Relaxed surfaces of Ti3Cu3O (Fd-3m)

Miller indices refer to the conventional cell with roughly a = 11.2 Å. A slab's termination, or an adsorbate's site, needn't be the most stable one. Unless it was free, the lattice is the bulk crystal's, which may come from another functional.

A (111) slab with CO added as an adsorbate (CCu24O9Ti24), relaxed in RPBE with the first 28 atoms held:
58
Lattice="8.0313 0 0 -4.0157 6.9553 0 0 0 26.3052" pbc="T T F"
Ti -0.58 1.983 6.317
Ti 4.596 1.983 6.317
Cu 2.008 3.478 6.281
Ti 2.008 6.466 6.317
O -2.008 3.534 6.402
O -3.967 6.927 6.402
O -0.049 6.927 6.402
Ti 2.008 0.524 6.946
Ti -0.55 4.955 6.946
Ti 4.566 4.955 6.946
Cu 0.695 2.72 8.353
Cu 3.321 2.72 8.353
Cu 2.008 4.994 8.353
Ti 4.496 0.277 8.58
Ti 7.551 0.277 8.58
Ti 6.023 2.923 8.58
Cu -2.008 5.796 8.936
Cu 2.008 1.159 9.772
O 6.023 1.159 9.772
Cu 0 4.637 9.772
Cu 4.016 4.637 9.772
Cu 2.008 3.478 10.621
Ti -0.523 2.017 11.018
Ti 4.538 2.017 11.018
Ti 2.008 6.4 11.018
Cu -2.008 4.223 11.148
Cu -3.371 6.583 11.148
Cu -0.645 6.583 11.148
Ti 2.008 1.753 12.671
Ti 0.526 4.339 12.682
Ti 3.489 4.339 12.682
O 0.001 2.324 13.048
O 4.014 2.324 13.048
Cu -2.008 5.788 13.049
O 2.008 5.8 13.055
Ti 4.538 0.31 13.431
Ti 7.508 0.31 13.431
Ti 6.023 2.883 13.443
Cu 2.007 0.4 14.955
Cu -0.654 5.02 14.971
Cu 4.668 5.02 14.971
Ti 0.525 2.636 15.088
Ti 3.489 2.637 15.087
Ti 2.007 5.253 15.122
Cu 6.023 1.17 15.466
O 2.007 3.472 16.23
Cu 0.026 -0.001 16.339
Cu -2.009 3.493 16.348
Cu -0.027 6.954 16.339
Cu -2.009 5.765 17.215
Ti 2.007 1.75 17.573
Ti 0.559 4.272 17.557
Ti 3.454 4.271 17.558
Cu 2.007 6.661 17.611
Cu -0.707 1.912 17.655
Cu 4.721 1.912 17.655
C 2.005 3.186 18.86
O 2.005 4.485 19.153

A (111) slab with CO added as an adsorbate (CCu24O9Ti24), relaxed in RPBE with the first 28 atoms held:
58
Lattice="8.0313 0 0 -4.0157 6.9553 0 0 0 26.3052" pbc="T T F"
Cu -0.673 1.93 6.109
Cu 4.688 1.93 6.109
Cu 2.008 6.573 6.109
Ti 2.008 1.705 6.405
Ti 0.473 4.364 6.405
Ti 3.543 4.364 6.405
Cu -2.008 5.796 6.595
Cu -2.008 3.484 7.452
O 2.008 3.478 7.485
Cu -4.01 6.952 7.452
Cu -0.005 6.952 7.452
Cu 6.023 1.159 8.306
Ti 0.536 2.628 8.723
Ti 3.479 2.628 8.723
Ti 2.008 5.177 8.723
Cu 2.008 0.4 8.852
Cu -0.658 5.017 8.852
Cu 4.673 5.017 8.852
Ti 4.538 0.302 10.362
Ti 7.509 0.302 10.362
Ti 6.023 2.874 10.362
O 0 2.318 10.755
O 4.016 2.318 10.755
Cu -2.008 5.796 10.755
O 2.008 5.796 10.755
Ti 2.008 1.763 11.148
Ti 0.523 4.335 11.148
Ti 3.493 4.335 11.148
Cu -2.008 4.221 12.657
Cu -3.373 6.588 12.659
Cu -0.643 6.588 12.659
Ti -0.518 2.021 12.788
Ti 4.534 2.021 12.788
Ti 2.008 6.395 12.797
Cu 2.008 3.478 13.195
Cu 2.008 1.18 14.04
O 6.023 1.158 14.035
Cu 0.012 4.626 14.032
Cu 4.004 4.626 14.032
Cu -2.008 5.804 14.811
Ti 4.503 0.302 15.245
Ti 7.544 0.302 15.245
Ti 6.023 2.882 15.234
Cu 0.663 2.703 15.486
Cu 3.352 2.703 15.486
Cu 2.008 5.025 15.463
Ti 2.008 0.563 16.804
Ti -0.526 4.939 16.768
Ti 4.542 4.939 16.768
O -2.008 3.582 17.249
O -3.916 6.9 17.288
O -0.1 6.9 17.288
Cu 2.008 3.478 17.497
Ti -0.627 1.979 17.724
Ti 4.642 1.979 17.724
Ti 2.008 6.522 17.688
C 6.023 0.956 19.029
O 6.023 2.172 19.489

A (111) slab with CO added as an adsorbate (CCu24O9Ti24), relaxed in RPBE with the first 28 atoms held:
58
Lattice="8.0313 0 0 -4.0157 6.9553 0 0 0 26.3052" pbc="T T F"
Ti -0.58 1.983 6.317
Ti 4.596 1.983 6.317
Cu 2.008 3.478 6.281
Ti 2.008 6.466 6.317
O -2.008 3.534 6.402
O -3.967 6.927 6.402
O -0.049 6.927 6.402
Ti 2.008 0.524 6.946
Ti -0.55 4.955 6.946
Ti 4.566 4.955 6.946
Cu 0.695 2.72 8.353
Cu 3.321 2.72 8.353
Cu 2.008 4.994 8.353
Ti 4.496 0.277 8.58
Ti 7.551 0.277 8.58
Ti 6.023 2.923 8.58
Cu -2.008 5.796 8.936
Cu 2.008 1.159 9.772
O 6.023 1.159 9.772
Cu 0 4.637 9.772
Cu 4.016 4.637 9.772
Cu 2.008 3.478 10.621
Ti -0.523 2.017 11.018
Ti 4.538 2.017 11.018
Ti 2.008 6.4 11.018
Cu -2.008 4.223 11.148
Cu -3.371 6.583 11.148
Cu -0.645 6.583 11.148
Ti 2.004 1.783 12.696
Ti 0.509 4.337 12.666
Ti 3.514 4.343 12.661
Cu -2.009 5.791 13.04
O 2.006 5.794 13.038
O -0.003 2.32 13.052
O 4.013 2.316 13.05
Ti 7.504 0.305 13.435
Ti 4.535 0.296 13.451
Ti 6.021 2.878 13.453
Cu 1.993 0.389 14.948
Cu -0.654 5.005 14.95
Cu 4.68 5.01 14.96
Ti 2.029 5.154 15.049
Ti 0.488 2.589 15.121
Ti 3.511 2.605 15.103
Cu 6.022 1.14 15.495
O 2.033 3.511 16.304
Cu 6.017 3.469 16.326
Cu -0.006 6.93 16.318
Cu 3.988 6.909 16.348
Cu -2.005 5.784 17.147
Ti 2.002 1.692 17.343
Ti 0.576 4.396 17.536
Ti 3.497 4.338 17.644
Cu -0.658 1.944 17.657
Cu 4.674 1.918 17.653
Cu 1.95 6.681 17.757
C 1.913 4.759 18.944
O 3.043 4.797 19.553

A (111) slab with Cl added as an adsorbate (ClCu24O8Ti24), relaxed in RPBE with the first 28 atoms held:
57
Lattice="8.0313 0 0 -4.0157 6.9553 0 0 0 26.3052" pbc="T T F"
Cu -0.673 1.93 6.109
Cu 4.688 1.93 6.109
Cu 2.008 6.573 6.109
Ti 2.008 1.705 6.405
Ti 0.473 4.364 6.405
Ti 3.543 4.364 6.405
Cu -2.008 5.796 6.595
Cu -2.008 3.484 7.452
O 2.008 3.478 7.485
Cu -4.01 6.952 7.452
Cu -0.005 6.952 7.452
Cu 6.023 1.159 8.306
Ti 0.536 2.628 8.723
Ti 3.479 2.628 8.723
Ti 2.008 5.177 8.723
Cu 2.008 0.4 8.852
Cu -0.658 5.017 8.852
Cu 4.673 5.017 8.852
Ti 4.538 0.302 10.362
Ti 7.509 0.302 10.362
Ti 6.023 2.874 10.362
O 0 2.318 10.755
O 4.016 2.318 10.755
Cu -2.008 5.796 10.755
O 2.008 5.796 10.755
Ti 2.008 1.763 11.148
Ti 0.523 4.335 11.148
Ti 3.493 4.335 11.148
Cu -2.008 4.226 12.659
Cu -3.368 6.581 12.658
Cu -0.647 6.581 12.658
Ti -0.521 2.018 12.788
Ti 4.537 2.018 12.788
Ti 2.008 6.397 12.789
Cu 2.008 3.478 13.189
Cu 2.008 1.17 14.034
O 6.023 1.159 14.043
Cu 0.01 4.631 14.034
Cu 4.006 4.631 14.034
Cu -2.008 5.796 14.862
Ti 4.498 0.279 15.225
Ti 7.549 0.279 15.225
Ti 6.023 2.916 15.229
Cu 0.681 2.712 15.466
Cu 3.335 2.712 15.466
Cu 2.008 5.01 15.467
Ti 2.008 0.543 16.844
Ti -0.534 4.947 16.844
Ti 4.55 4.947 16.844
O -2.008 3.56 17.369
O -3.945 6.917 17.367
O -0.071 6.917 17.367
Cu 2.008 3.477 17.493
Ti -0.623 1.961 17.568
Ti 4.638 1.961 17.568
Ti 2.008 6.522 17.565
Cl 6.023 1.162 19.62

A (111) slab with Cl added as an adsorbate (ClCu24O8Ti24), relaxed in RPBE with the first 28 atoms held:
57
Lattice="8.0313 0 0 -4.0157 6.9553 0 0 0 26.3052" pbc="T T F"
Ti -0.58 1.983 6.317
Ti 4.596 1.983 6.317
Cu 2.008 3.478 6.281
Ti 2.008 6.466 6.317
O -2.008 3.534 6.402
O -3.967 6.927 6.402
O -0.049 6.927 6.402
Ti 2.008 0.524 6.946
Ti -0.55 4.955 6.946
Ti 4.566 4.955 6.946
Cu 0.695 2.72 8.353
Cu 3.321 2.72 8.353
Cu 2.008 4.994 8.353
Ti 4.496 0.277 8.58
Ti 7.551 0.277 8.58
Ti 6.023 2.923 8.58
Cu -2.008 5.796 8.936
Cu 2.008 1.159 9.772
O 6.023 1.159 9.772
Cu 0 4.637 9.772
Cu 4.016 4.637 9.772
Cu 2.008 3.478 10.621
Ti -0.523 2.017 11.018
Ti 4.538 2.017 11.018
Ti 2.008 6.4 11.018
Cu -2.008 4.223 11.148
Cu -3.371 6.583 11.148
Cu -0.645 6.583 11.148
Ti 2.008 1.764 12.665
Ti 0.524 4.334 12.665
Ti 3.492 4.335 12.665
Cu -2.008 5.796 13.03
O 0.004 2.321 13.054
O 4.011 2.321 13.053
O 2.008 5.791 13.054
Ti 4.534 0.3 13.454
Ti 7.512 0.3 13.454
Ti 6.023 2.879 13.454
Cu 2.008 0.397 14.936
Cu -0.66 5.018 14.936
Cu 4.676 5.018 14.936
Ti 0.52 2.619 15.123
Ti 3.495 2.619 15.122
Ti 2.008 5.196 15.123
Cu 6.024 1.159 15.459
Cu -2.008 3.496 16.336
Cu -3.999 6.946 16.336
Cu -0.016 6.946 16.336
O 2.008 3.478 16.36
Cu -2.008 5.796 17.196
Ti 2.008 1.627 17.391
Ti 0.405 4.403 17.391
Ti 3.611 4.403 17.391
Cu -0.711 1.908 17.639
Cu 4.727 1.908 17.639
Cu 2.008 6.617 17.639
Cl 2.008 3.478 19.244

A (111) slab with CuTi6O3 beyond the crystal's formula (Cu25O11Ti30, net moment 11.1 μB), relaxed in r2SCAN:
66
Lattice="7.896 0 0 -3.948 6.8381 0 0 0 28.3814" pbc="T T F"
Ti 0.557 2.601 7.536
Ti 3.391 2.601 7.536
Ti 1.974 5.055 7.536
Cu 5.922 1.14 7.576
O 1.974 1.089 7.666
O -0.044 4.584 7.666
O 3.992 4.584 7.666
Ti -1.974 4.036 8.2
Ti -3.414 6.53 8.2
Ti -0.534 6.53 8.2
Cu -0.687 1.883 9.577
Cu 4.635 1.883 9.577
Cu 1.974 6.491 9.577
Ti 1.974 1.684 9.792
Ti 0.471 4.287 9.792
Ti 3.477 4.287 9.792
Cu -1.974 5.698 10.166
Cu 3.956 0.005 10.968
Cu 7.888 0.005 10.968
O 1.974 3.419 10.958
Cu 5.922 3.41 10.968
Cu 5.922 1.14 11.78
Ti 0.499 2.568 12.174
Ti 3.449 2.568 12.174
Ti 1.974 5.122 12.174
Cu 1.974 0.385 12.315
Cu -0.653 4.936 12.315
Cu 4.601 4.936 12.315
Ti 4.453 0.292 13.802
Ti 7.391 0.292 13.802
Ti 5.922 2.835 13.802
O 0 2.279 14.191
O 3.948 2.279 14.191
Cu -1.974 5.698 14.191
O 1.974 5.698 14.191
Ti 1.974 1.723 14.579
Ti 0.505 4.267 14.579
Ti 3.443 4.267 14.579
Cu -1.974 4.173 16.067
Cu -3.295 6.461 16.067
Cu -0.653 6.461 16.067
Ti -0.499 1.991 16.207
Ti 4.447 1.991 16.207
Ti 1.974 6.275 16.207
Cu 1.974 3.419 16.601
Cu 1.974 1.149 17.413
O 5.922 1.14 17.424
Cu 0.008 4.554 17.413
Cu 3.94 4.554 17.413
Cu -1.974 5.698 18.215
Ti 4.419 0.272 18.589
Ti 7.425 0.272 18.589
Ti 5.922 2.875 18.589
Cu 0.687 2.676 18.804
Cu 3.261 2.676 18.804
Cu 1.974 4.906 18.804
Ti 1.974 0.523 20.181
Ti -0.534 4.867 20.181
Ti 4.482 4.867 20.181
O -1.974 3.47 20.715
O -3.904 6.813 20.715
O -0.044 6.813 20.715
Ti -0.557 1.958 20.845
Ti 4.505 1.958 20.845
Cu 1.974 3.419 20.806
Ti 1.974 6.342 20.845

A (111) slab with Cu2Ti10O6 beyond the crystal's formula (Cu50O22Ti58, net moment 23.9 μB), relaxed in r2SCAN:
130
Lattice="7.896 0 0 0 13.6763 0 0 0 28.3814" pbc="T T F"
Ti 4.454 2.569 7.529
Ti 3.336 9.404 7.548
Ti 1.927 11.9 7.539
Cu 1.969 1.142 7.595
Ti 7.318 2.621 7.558
Ti 5.913 5.025 7.559
Cu 5.728 7.852 7.617
O 5.887 1.109 7.679
O 3.897 4.536 7.681
O 0.046 4.614 7.69
O 3.978 11.407 7.662
O 7.852 11.602 7.749
O 2.117 7.834 7.763
Ti 1.95 4.033 8.225
Ti 0.555 6.604 8.18
Ti 5.984 10.847 8.16
Ti 4.459 13.346 8.222
Ti 3.473 6.462 8.255
Ti 7.335 13.453 8.262
Cu 7.192 8.706 9.491
Cu 0.674 1.89 9.595
Cu 3.252 1.878 9.598
Cu 5.924 6.466 9.623
Cu 4.629 8.741 9.604
Cu 1.986 13.319 9.585
Ti 0.464 11.064 9.728
Ti 5.901 1.707 9.798
Ti 4.413 4.263 9.812
Ti 7.443 4.312 9.82
Ti 1.926 8.528 9.761
Ti 3.468 11.094 9.77
Cu 1.967 5.69 10.184
Cu 5.907 12.533 10.171
Cu 5.948 10.246 10.949
Cu 3.936 0.001 10.987
Cu 1.969 3.404 10.991
O 5.932 3.422 10.977
Cu -0.001 6.871 10.962
Cu 3.944 6.856 10.975
O 1.969 10.257 10.954
Cu 0.011 13.664 10.966
Cu 1.966 1.134 11.79
Cu 5.919 7.981 11.782
Ti 4.446 2.561 12.184
Ti 7.402 2.559 12.174
Ti 5.91 5.128 12.176
Ti 0.504 9.414 12.176
Ti 3.442 9.402 12.174
Ti 1.972 11.961 12.165
Cu 5.927 0.382 12.317
Cu 0.649 4.949 12.32
Cu 3.291 4.939 12.323
Cu 1.969 7.232 12.316
Cu 4.605 11.761 12.309
Cu 7.248 11.767 12.307
Ti 0.503 0.286 13.813
Ti 3.441 0.287 13.8
Ti 1.972 2.834 13.802
Ti 4.451 7.131 13.807
Ti 7.393 7.131 13.798
Ti 5.922 9.677 13.793
O 0 2.279 14.191
O 3.948 2.279 14.191
Cu 1.972 5.708 14.196
O 5.922 5.706 14.2
O 0 9.118 14.191
O 3.948 9.118 14.191
O 1.974 12.529 14.181
Cu 5.924 12.527 14.185
Ti 5.924 1.724 14.58
Ti 4.455 4.271 14.581
Ti 7.393 4.272 14.568
Ti 1.974 8.558 14.588
Ti 0.503 11.104 14.584
Ti 3.445 11.104 14.575
Cu 1.969 4.177 16.065
Cu 0.648 6.468 16.074
Cu 3.291 6.474 16.073
Cu 5.927 11.003 16.065
Cu 4.605 13.296 16.059
Cu 7.247 13.286 16.062
Ti 0.494 2 16.207
Ti 3.45 1.998 16.197
Ti 5.924 6.274 16.217
Ti 4.454 8.833 16.207
Ti 7.392 8.821 16.205
Ti 1.986 13.107 16.205
Cu 5.93 3.425 16.591
Cu 1.977 10.254 16.599
O 1.964 1.136 17.405
Cu 5.927 1.154 17.39
Cu 3.96 4.558 17.394
Cu 7.885 4.571 17.415
Cu 1.948 7.989 17.432
O 5.927 7.978 17.427
Cu 0.001 11.364 17.42
Cu 3.952 11.379 17.406
Cu 1.989 5.702 18.21
Cu 5.929 12.545 18.198
Ti 0.453 0.246 18.562
Ti 3.483 0.296 18.569
Ti 1.995 2.852 18.584
Ti 4.428 7.141 18.611
Ti 5.97 9.707 18.621
Ti 7.432 7.171 18.653
Cu 4.644 2.681 18.783
Cu 7.222 2.669 18.787
Cu 5.91 4.916 18.796
Cu 3.267 9.494 18.778
Cu 1.972 11.769 18.758
Cu 0.704 9.529 18.89
Ti 0.561 4.782 20.12
Ti 4.423 11.773 20.127
Ti 5.946 0.526 20.156
Ti 3.437 4.889 20.159
Ti 1.912 7.388 20.222
Ti 7.341 11.631 20.201
O 0.044 6.633 20.633
O 5.779 10.401 20.618
O 3.999 0.022 20.701
O 2.009 3.45 20.703
O 3.918 6.828 20.719
O 7.85 13.621 20.692
Ti 0.578 1.938 20.823
Cu 5.927 3.416 20.787
Ti 5.969 6.335 20.842
Ti 4.56 8.831 20.833
Cu 2.168 10.383 20.765
Ti 1.983 13.21 20.823
Ti 3.442 1.99 20.853

A (111) slab with Cu4O2 beyond the crystal's formula (Cu52O18Ti48, net moment 13.3 μB), relaxed in r2SCAN:
118
Lattice="7.896 0 0 0 13.6763 0 0 0 27.5941" pbc="T T F"
O 5.922 3.38 7.588
O 1.973 10.271 7.597
Cu 1.974 3.461 7.706
Cu 0.062 13.627 7.652
Cu 3.886 13.627 7.652
Cu 4.643 7.249 7.8
Cu 7.197 7.25 7.801
Cu 5.92 9.439 7.82
Cu 1.974 1.171 8.184
Ti 4.475 2.573 8.55
Ti 7.369 2.572 8.549
Ti 1.974 11.94 8.538
Ti 5.922 4.988 8.619
Ti 0.586 9.46 8.624
Ti 3.361 9.461 8.624
Cu 0.599 5.157 8.667
Cu 3.349 5.157 8.667
Cu 1.975 7.212 8.66
Cu 4.718 11.629 8.684
Cu 7.125 11.629 8.684
Cu 5.922 0.308 8.767
Ti 0.503 0.305 10.18
Ti 3.445 0.305 10.18
Ti 1.974 2.873 10.164
Ti 4.478 7.135 10.224
Ti 7.367 7.135 10.225
Ti 5.922 9.602 10.263
O 0.007 2.303 10.544
O 3.941 2.303 10.544
O 1.974 12.532 10.533
Cu 1.974 5.706 10.585
O 5.922 5.689 10.576
O 0.02 9.106 10.583
O 3.928 9.106 10.583
Cu 5.922 12.489 10.613
Ti 5.922 1.737 10.923
Ti 4.424 4.283 10.948
Ti 7.42 4.283 10.948
Ti 0.501 11.11 10.944
Ti 3.447 11.111 10.944
Ti 1.974 8.516 10.984
Cu 4.599 13.312 12.447
Cu 7.245 13.312 12.447
Cu 1.974 4.17 12.45
Cu 0.652 6.45 12.466
Cu 3.296 6.451 12.466
Cu 5.922 11.002 12.482
Ti 0.504 1.991 12.576
Ti 3.444 1.991 12.576
Ti 5.922 6.265 12.606
Ti 4.424 8.84 12.62
Ti 7.42 8.84 12.62
Ti 1.974 13.114 12.571
Cu 5.922 3.415 12.956
Cu 1.974 10.267 12.965
O 1.974 1.14 13.797
Cu 5.922 1.14 13.797
Cu 0.005 4.538 13.799
Cu 3.943 4.539 13.8
Cu 1.974 7.978 13.797
O 5.922 7.978 13.797
Cu 0.005 11.417 13.795
Cu 3.943 11.417 13.795
Cu 1.974 5.689 14.629
Cu 5.922 12.54 14.638
Ti 0.504 0.288 15.018
Ti 3.444 0.288 15.018
Ti 1.974 2.842 15.023
Ti 4.424 7.116 14.974
Ti 7.42 7.116 14.974
Ti 5.922 9.691 14.988
Cu 4.599 2.644 15.147
Cu 7.245 2.644 15.147
Cu 5.922 4.953 15.112
Cu 0.652 9.505 15.128
Cu 3.296 9.505 15.128
Cu 1.974 11.786 15.144
Ti 0.501 4.845 16.65
Ti 1.974 7.439 16.611
Ti 4.424 11.672 16.647
Ti 7.42 11.672 16.646
Ti 5.922 0.543 16.671
Ti 3.447 4.845 16.65
Cu 5.922 3.467 16.981
O 0.02 6.85 17.011
O 3.928 6.85 17.011
Cu 1.974 10.25 17.01
O 5.922 10.266 17.018
O 0.007 13.653 17.05
O 3.941 13.653 17.05
O 1.974 3.424 17.062
Ti 5.922 6.353 17.331
Ti 0.503 1.974 17.414
Ti 3.445 1.974 17.414
Ti 4.477 8.821 17.369
Ti 7.366 8.82 17.37
Ti 1.974 13.083 17.43
Cu 5.922 1.971 18.827
Cu 4.719 4.327 18.911
Cu 7.126 4.326 18.91
Cu 1.973 8.744 18.934
Cu 0.599 10.799 18.927
Cu 3.349 10.798 18.927
Ti 0.587 6.495 18.97
Ti 3.362 6.495 18.97
Ti 5.922 10.968 18.975
Ti 4.475 13.383 19.045
Ti 7.369 13.383 19.044
Ti 1.974 4.015 19.056
Cu 1.974 1.108 19.41
Cu 5.924 6.517 19.774
Cu 4.647 8.706 19.793
Cu 7.201 8.707 19.794
Cu 0.062 2.328 19.942
Cu 3.886 2.328 19.942
Cu 1.974 12.494 19.888
O 1.975 5.685 19.997
O 5.922 12.576 20.006

A (111) slab with Cu2Ti8O6 beyond the crystal's formula (Cu50O22Ti56, net moment 21.5 μB), relaxed in r2SCAN:
128
Lattice="7.896 0 0 0 13.6763 0 0 0 28.3814" pbc="T T F"
Cu 1.941 1.398 7.625
Ti 4.478 2.601 7.561
Ti 7.297 2.666 7.581
Ti 5.915 5.081 7.551
Ti 3.345 9.43 7.602
O 5.883 1.099 7.696
O 3.915 4.575 7.692
O 0.034 4.655 7.693
Cu 5.739 7.869 7.65
O 2.088 7.869 7.774
O 4.127 11.32 7.763
O 7.657 11.559 7.903
Ti 1.949 4.096 8.218
Ti 0.546 6.644 8.198
Ti 4.414 13.285 8.209
Ti 7.352 13.426 8.231
Ti 3.472 6.518 8.257
Ti 5.961 10.737 8.25
Cu 7.232 8.708 9.529
Cu 1.98 13.348 9.5
Cu 0.652 1.904 9.617
Cu 3.256 1.888 9.617
Cu 5.93 6.466 9.642
Cu 4.63 8.717 9.645
Ti 0.603 11.077 9.595
Ti 5.894 1.669 9.819
Ti 4.421 4.27 9.82
Ti 7.433 4.315 9.823
Ti 1.958 8.542 9.794
Ti 3.458 11.133 9.777
Cu 1.971 5.703 10.187
Cu 5.887 12.554 10.179
Cu 5.974 10.261 10.942
Cu 0.025 13.638 10.932
Cu 1.966 3.415 10.985
O 5.928 3.418 10.978
Cu 3.951 6.84 11.004
Cu 0.006 6.867 10.98
O 1.979 10.257 10.972
Cu 3.905 13.673 10.983
Cu 1.952 1.144 11.786
Cu 5.926 7.989 11.794
Ti 4.443 2.566 12.185
Ti 7.395 2.561 12.176
Ti 5.914 5.129 12.185
Ti 0.492 9.422 12.165
Ti 3.46 9.407 12.169
Ti 1.967 11.958 12.161
Cu 5.926 0.376 12.309
Cu 0.65 4.947 12.329
Cu 3.289 4.932 12.334
Cu 1.973 7.239 12.327
Cu 4.602 11.76 12.304
Cu 7.254 11.775 12.296
Ti 0.499 0.287 13.801
Ti 3.44 0.288 13.79
Ti 1.973 2.835 13.806
Ti 4.454 7.131 13.81
Ti 7.401 7.129 13.803
Ti 5.923 9.68 13.801
O 0 2.279 14.191
O 3.948 2.279 14.191
Cu 1.972 5.709 14.203
O 5.924 5.706 14.206
O 0 9.118 14.191
O 3.948 9.118 14.191
O 1.972 12.529 14.176
Cu 5.924 12.526 14.178
Ti 5.923 1.723 14.576
Ti 4.456 4.271 14.591
Ti 7.397 4.272 14.581
Ti 1.973 8.555 14.58
Ti 0.495 11.106 14.578
Ti 3.442 11.104 14.572
Cu 4.607 13.303 16.047
Cu 1.97 4.183 16.073
Cu 0.642 6.46 16.085
Cu 3.294 6.475 16.078
Cu 5.923 10.996 16.055
Cu 7.246 13.289 16.053
Ti 0.501 1.998 16.205
Ti 3.453 1.993 16.196
Ti 5.929 6.277 16.22
Ti 4.436 8.828 16.212
Ti 7.404 8.813 16.216
Ti 1.982 13.106 16.197
Cu 5.944 3.415 16.595
Cu 1.97 10.246 16.587
O 1.968 1.141 17.403
Cu 5.93 1.143 17.396
Cu 3.991 4.562 17.398
Cu 7.871 4.597 17.449
Cu 1.922 7.974 17.439
O 5.917 7.978 17.409
Cu 3.945 11.395 17.378
Cu 7.89 11.368 17.401
Cu 2.009 5.682 18.202
Cu 5.925 12.532 18.194
Ti 0.463 0.244 18.558
Ti 3.475 0.289 18.561
Ti 2.002 2.89 18.562
Ti 4.438 7.102 18.605
Ti 5.938 9.693 18.587
Cu 3.266 9.518 18.736
Cu 1.966 11.769 18.74
Cu 4.64 2.671 18.765
Cu 7.244 2.655 18.764
Ti 7.293 7.158 18.786
Cu 5.916 4.887 18.881
Cu 0.664 9.527 18.852
Ti 1.935 7.498 20.131
Ti 4.424 11.717 20.125
Ti 5.947 0.463 20.163
Ti 0.544 4.809 20.151
Ti 3.482 4.95 20.173
Ti 7.35 11.591 20.184
O 0.239 6.676 20.478
O 3.769 6.915 20.618
O 5.808 10.366 20.607
O 2.013 3.46 20.685
Cu 2.157 10.366 20.731
O 7.862 13.58 20.688
O 3.981 13.66 20.689
Ti 0.599 1.893 20.8
Ti 3.418 1.958 20.82
Cu 5.955 3.16 20.756
Ti 4.551 8.805 20.779
Ti 1.981 13.154 20.83

A (111) slab with Cu2Ti8O6 beyond the crystal's formula (Cu50O22Ti56, net moment 19 μB), relaxed in r2SCAN:
128
Lattice="7.896 0 0 0 13.6763 0 0 0 28.3814" pbc="T T F"
Cu 1.974 1.16 7.622
Ti 4.474 2.585 7.556
Ti 7.37 2.585 7.556
Ti 5.922 4.946 7.613
Ti 1.974 11.892 7.583
O 5.922 1.128 7.702
O 0.058 4.557 7.7
O 3.89 4.557 7.7
Cu 5.922 7.65 7.651
O 3.975 11.607 7.759
O 7.869 11.607 7.759
O 1.974 7.665 7.904
Ti 0.486 6.507 8.221
Ti 3.462 6.507 8.221
Ti 5.922 10.858 8.168
Ti 1.974 4.024 8.264
Ti 4.475 13.439 8.29
Ti 7.369 13.439 8.29
Cu 4.645 8.717 9.489
Cu 7.199 8.717 9.489
Cu 0.687 1.889 9.63
Cu 3.261 1.889 9.63
Ti 1.974 8.646 9.588
Cu 1.974 13.331 9.603
Cu 5.922 6.416 9.678
Ti 0.452 11.067 9.736
Ti 3.496 11.067 9.736
Ti 5.922 1.734 9.812
Ti 4.387 4.278 9.852
Ti 7.457 4.278 9.852
Cu 1.974 5.666 10.208
Cu 5.922 12.55 10.189
Cu 0.027 6.899 10.942
Cu 3.921 6.899 10.942
Cu 5.922 10.24 10.92
O 1.974 10.271 10.939
Cu 1.974 3.396 11.037
O 5.922 3.428 11.001
Cu 0.014 13.669 11.001
Cu 3.934 13.669 11.001
Cu 1.974 1.128 11.811
Cu 5.922 7.982 11.77
Ti 1.974 11.97 12.146
Ti 4.439 2.556 12.184
Ti 7.405 2.556 12.184
Ti 5.922 5.142 12.176
Ti 0.515 9.404 12.163
Ti 3.433 9.404 12.163
Cu 5.922 0.379 12.33
Cu 0.648 4.963 12.327
Cu 3.3 4.963 12.327
Cu 1.974 7.239 12.305
Cu 4.602 11.748 12.303
Cu 7.242 11.748 12.303
Ti 0.501 0.279 13.814
Ti 3.447 0.279 13.814
Ti 1.974 2.835 13.809
Ti 4.455 7.139 13.803
Ti 7.389 7.139 13.803
Ti 5.922 9.68 13.788
O 0 2.279 14.191
O 3.948 2.279 14.191
Cu 1.974 5.724 14.197
O 5.922 5.715 14.209
O 0 9.118 14.191
O 3.948 9.118 14.191
O 1.974 12.52 14.172
Cu 5.922 12.511 14.184
Ti 5.922 1.723 14.573
Ti 4.449 4.28 14.567
Ti 7.395 4.28 14.567
Ti 1.974 8.555 14.593
Ti 0.507 11.096 14.578
Ti 3.441 11.096 14.578
Cu 1.974 4.179 16.052
Cu 0.654 6.487 16.079
Cu 3.294 6.487 16.079
Cu 5.922 10.996 16.076
Cu 4.596 13.272 16.054
Cu 7.248 13.272 16.054
Ti 0.491 2.003 16.197
Ti 3.457 2.003 16.197
Ti 5.922 6.265 16.236
Ti 4.463 8.831 16.218
Ti 7.381 8.831 16.218
Ti 1.974 13.093 16.205
Cu 5.922 3.431 16.571
Cu 1.974 10.253 16.612
Cu 5.922 1.163 17.344
O 1.974 1.131 17.381
Cu 3.962 4.566 17.38
Cu 7.882 4.566 17.38
O 5.922 7.964 17.442
Cu 3.975 11.336 17.44
Cu 7.869 11.336 17.44
Cu 1.974 7.995 17.462
Cu 1.974 5.685 18.192
Cu 5.922 12.569 18.173
Ti 0.439 0.281 18.53
Ti 3.509 0.281 18.53
Ti 1.974 2.825 18.569
Ti 4.4 7.168 18.646
Ti 7.444 7.168 18.646
Cu 1.974 11.82 18.703
Cu 4.635 2.669 18.752
Cu 7.209 2.669 18.752
Cu 5.922 4.904 18.778
Ti 5.922 9.589 18.793
Cu 0.697 9.518 18.893
Cu 3.251 9.518 18.893
Ti 5.922 0.535 20.118
Ti 0.527 4.796 20.092
Ti 3.421 4.796 20.092
Ti 1.974 7.377 20.213
Ti 4.434 11.728 20.16
Ti 7.41 11.728 20.16
O 5.922 10.57 20.477
O 0.027 6.628 20.622
O 3.921 6.628 20.622
O 4.006 0.002 20.682
O 7.838 0.002 20.682
O 1.974 3.43 20.679
Cu 1.974 10.585 20.73
Ti 0.526 1.974 20.825
Ti 3.422 1.974 20.825
Cu 5.922 3.399 20.759
Ti 5.922 6.343 20.798
Ti 1.974 13.289 20.768
